Relaxed structures: Fm-3m Pd(100) on P212121 BaGeO3(001)

10 cells of Pd(100) on 3 of BaGeO3(001), with [011] along [010]; the film is strained by +3.4% and +0.0% in the plane and −2.7% along its normal. The learned potential PET-MAD placed the film on the substrate, for up to three pairs of terminations. DFT then relaxed up to 6 Å on each side of the interface, with the rest of the substrate held and the rest of the film rigid, and the same atoms of each slab alone.

The interface (Ba18Ge18O54Pd60), relaxed in r2SCAN+rVV10:
150
Lattice="0 5.7 0 -13.7812 0 0 0 0 43.2" pbc="T T F"
O -12.703 5.239 7.274
O -8.109 5.239 7.274
O -3.515 5.239 7.274
Ba -10.478 1.008 7.677
Ba -5.884 1.008 7.677
Ba -1.291 1.008 7.677
O -12.706 2.298 8.205
O -8.113 2.298 8.205
O -3.519 2.298 8.205
Ge -12.997 3.985 8.388
Ge -8.403 3.985 8.388
Ge -3.809 3.985 8.388
O -10.2 4.011 8.727
O -5.606 4.011 8.727
O -1.013 4.011 8.727
O -12.5 4.425 10.089
O -7.906 4.425 10.089
O -3.312 4.425 10.089
O -10.428 0.567 10.441
O -5.834 0.567 10.441
O -1.24 0.567 10.441
Ge -10.722 4.561 10.357
Ge -6.128 4.561 10.357
Ge -1.535 4.561 10.357
Ba -12.784 1.796 11.161
Ba -8.19 1.796 11.161
Ba -3.597 1.796 11.161
O -10.376 3.496 11.661
O -5.782 3.496 11.661
O -1.189 3.496 11.661
O -12.611 0.644 13.535
O -8.018 0.644 13.535
O -3.424 0.644 13.535
Ba -10.227 4.665 14.012
Ba -5.634 4.665 14.012
Ba -1.04 4.665 14.012
O -12.585 3.449 14.666
O -7.992 3.449 14.666
O -3.398 3.449 14.666
Ge -12.293 1.754 14.815
Ge -7.7 1.754 14.815
Ge -3.106 1.754 14.815
O -10.509 1.648 15.132
O -5.915 1.648 15.132
O -1.322 1.648 15.132
O -12.806 1.202 16.457
O -8.212 1.202 16.457
O -3.618 1.202 16.457
Ge -9.997 1.097 16.774
Ge -5.403 1.097 16.774
Ge -0.809 1.097 16.774
O -10.289 5.101 16.923
O -5.695 5.101 16.923
O -1.101 5.101 16.923
Ba -12.524 3.885 17.577
Ba -7.93 3.885 17.577
Ba -3.337 3.885 17.577
O -10.315 2.206 18.054
O -5.721 2.206 18.054
O -1.127 2.206 18.054
O -3.509 5.036 19.936
O -12.652 5.019 19.96
O -8.157 5.022 19.959
Ba -10.471 0.994 20.41
Ba -5.88 1 20.395
Ba -1.28 1.004 20.398
O -3.523 2.232 21.032
O -12.709 2.223 21.066
O -8.104 2.227 21.055
Ge -12.987 3.915 21.236
Ge -8.438 3.907 21.239
Ge -3.828 3.919 21.204
O -5.607 4.01 21.522
O -0.991 4.016 21.523
O -10.201 3.936 21.637
O -3.301 4.45 22.845
O -12.486 4.442 22.892
O -7.9 4.459 22.869
O -10.414 0.583 23.214
O -5.821 0.563 23.225
O -1.23 0.561 23.225
Ge -10.713 4.591 23.247
Ge -6.118 4.574 23.163
Ge -1.522 4.572 23.159
Ba -12.785 1.728 23.887
Ba -8.155 1.736 23.884
Ba -3.573 1.741 23.898
O -5.777 3.354 24.335
O -1.185 3.353 24.332
O -10.4 3.494 24.561
Pd -11.76 3.68 26.433
Pd -8.978 3.695 26.446
Pd -6.222 3.661 26.395
Pd -0.746 3.674 26.392
Pd -11.735 0.751 26.604
Pd -9.005 0.757 26.62
Pd -6.23 0.752 26.561
Pd -0.739 0.755 26.57
Pd -3.481 3.65 26.6
Pd -3.479 0.726 26.67
Pd -13.129 2.234 28.382
Pd -10.372 2.232 28.416
Pd -7.611 2.236 28.389
Pd -4.88 2.206 28.44
Pd -2.081 2.21 28.441
Pd -13.131 4.983 28.401
Pd -7.607 4.988 28.412
Pd -10.373 5.02 28.463
Pd -4.888 5.011 28.472
Pd -2.075 5.012 28.477
Pd -11.755 0.769 30.295
Pd -8.989 0.77 30.297
Pd -6.256 0.761 30.297
Pd -3.48 0.763 30.316
Pd -0.704 0.762 30.296
Pd -11.752 3.608 30.314
Pd -8.991 3.609 30.315
Pd -6.248 3.603 30.327
Pd -3.481 3.603 30.324
Pd -0.71 3.604 30.324
Pd -13.127 2.186 32.186
Pd -10.371 2.186 32.186
Pd -7.615 2.186 32.186
Pd -4.859 2.186 32.186
Pd -2.102 2.186 32.186
Pd -13.127 5.036 32.186
Pd -10.371 5.036 32.186
Pd -7.615 5.036 32.186
Pd -4.859 5.036 32.186
Pd -2.102 5.036 32.186
Pd -11.749 0.761 34.062
Pd -8.993 0.761 34.062
Pd -6.237 0.761 34.062
Pd -3.481 0.761 34.062
Pd -0.724 0.761 34.062
Pd -11.749 3.611 34.062
Pd -8.993 3.611 34.062
Pd -6.237 3.611 34.062
Pd -3.481 3.611 34.062
Pd -0.724 3.611 34.062
Pd -13.126 2.187 35.928
Pd -10.37 2.187 35.928
Pd -7.614 2.187 35.928
Pd -4.857 2.187 35.928
Pd -2.101 2.187 35.928
Pd -13.126 5.037 35.928
Pd -10.37 5.037 35.928
Pd -7.614 5.037 35.928
Pd -4.857 5.037 35.928
Pd -2.101 5.037 35.928

The strained slab of Fm-3m Pd(100) alone (Pd60), relaxed in r2SCAN+rVV10:
60
Lattice="0 5.7 0 -13.7812 0 0 0 0 22.4" pbc="T T F"
Pd -11.748 0.775 6.519
Pd -8.992 0.776 6.519
Pd -6.236 0.775 6.52
Pd -3.48 0.774 6.519
Pd -0.723 0.777 6.52
Pd -11.75 3.626 6.52
Pd -8.993 3.626 6.52
Pd -6.237 3.625 6.519
Pd -3.481 3.624 6.521
Pd -0.726 3.627 6.522
Pd -13.127 2.199 8.386
Pd -10.372 2.199 8.386
Pd -7.616 2.2 8.385
Pd -4.86 2.197 8.387
Pd -2.103 2.198 8.386
Pd -13.128 5.049 8.386
Pd -10.372 5.05 8.386
Pd -7.616 5.049 8.386
Pd -4.86 5.048 8.386
Pd -2.104 5.049 8.386
Pd -11.75 0.772 10.262
Pd -8.995 0.773 10.262
Pd -6.239 0.772 10.263
Pd -3.482 0.772 10.263
Pd -0.725 0.773 10.262
Pd -11.751 3.622 10.262
Pd -8.994 3.623 10.262
Pd -6.239 3.623 10.262
Pd -3.482 3.621 10.261
Pd -0.726 3.623 10.262
Pd -13.129 2.196 12.139
Pd -10.373 2.196 12.139
Pd -7.617 2.196 12.139
Pd -4.86 2.196 12.139
Pd -2.104 2.196 12.139
Pd -13.129 5.046 12.139
Pd -10.373 5.046 12.139
Pd -7.617 5.046 12.139
Pd -4.86 5.046 12.139
Pd -2.104 5.046 12.139
Pd -11.751 0.772 14.015
Pd -8.995 0.772 14.015
Pd -6.238 0.772 14.015
Pd -3.482 0.772 14.015
Pd -0.726 0.772 14.015
Pd -11.751 3.622 14.015
Pd -8.995 3.622 14.015
Pd -6.238 3.622 14.015
Pd -3.482 3.622 14.015
Pd -0.726 3.622 14.015
Pd -13.128 2.197 15.881
Pd -10.372 2.197 15.881
Pd -7.615 2.197 15.881
Pd -4.859 2.197 15.881
Pd -2.103 2.197 15.881
Pd -13.128 5.048 15.881
Pd -10.372 5.048 15.881
Pd -7.615 5.048 15.881
Pd -4.859 5.048 15.881
Pd -2.103 5.048 15.881
